Relaxed crystal structures

CaFe5As3 (P21/m), relaxed in r2SCAN+rVV10:
{"group": "P2_1/m", "cell": {"a": 7.227, "b": 3.741, "c": 10.115, "beta": 100.22}, "sites": [["Ca", "2e", 0.191, 0.25, 0.2748], ["Fe", "2e", 0.1002, 0.25, 0.5973], ["Fe", "2e", 0.3805, 0.25, 0.0065], ["Fe", "2e", 0.4505, 0.25, 0.5907], ["Fe", "2e", 0.6875, 0.25, 0.2461], ["Fe", "2e", 0.871, 0.25, 0.9957], ["As", "2e", 0.1004, 0.25, 0.8394], ["As", "2e", 0.5679, 0.25, 0.8317], ["As", "2e", 0.754, 0.25, 0.5038]]}

Fe3GaSi2 (P6/mmm), relaxed in r2SCAN+rVV10:
{"group": "P6/mmm", "cell": {"a": 4.9, "c": 3.865}, "sites": [["Fe", "3f", 0.5, 0, 0], ["Ga", "1a", 0, 0, 0], ["Si", "2d", "1/3", "2/3", 0.5]]}

Fe3GaSi2 (P212121), relaxed in r2SCAN+rVV10:
{"group": "P2_12_12_1", "cell": {"a": 4.512, "b": 4.512, "c": 13.606}, "sites": [["Fe", "4a", 0.1157, 0.1272, 0.38], ["Fe", "4a", 0.147, 0.1598, 0.7133], ["Fe", "4a", 0.1508, 0.131, 0.0436], ["Ga", "4a", 0.1612, 0.362, 0.8831], ["Si", "4a", 0.1398, 0.348, 0.5525], ["Si", "4a", 0.1596, 0.3235, 0.2178]]}

Fe3InSn2 (P6/mmm), relaxed in r2SCAN+rVV10:
{"group": "P6/mmm", "cell": {"a": 5.293, "c": 4.43}, "sites": [["Fe", "3f", 0.5, 0, 0], ["In", "1a", 0, 0, 0], ["Sn", "2d", "1/3", "2/3", 0.5]]}
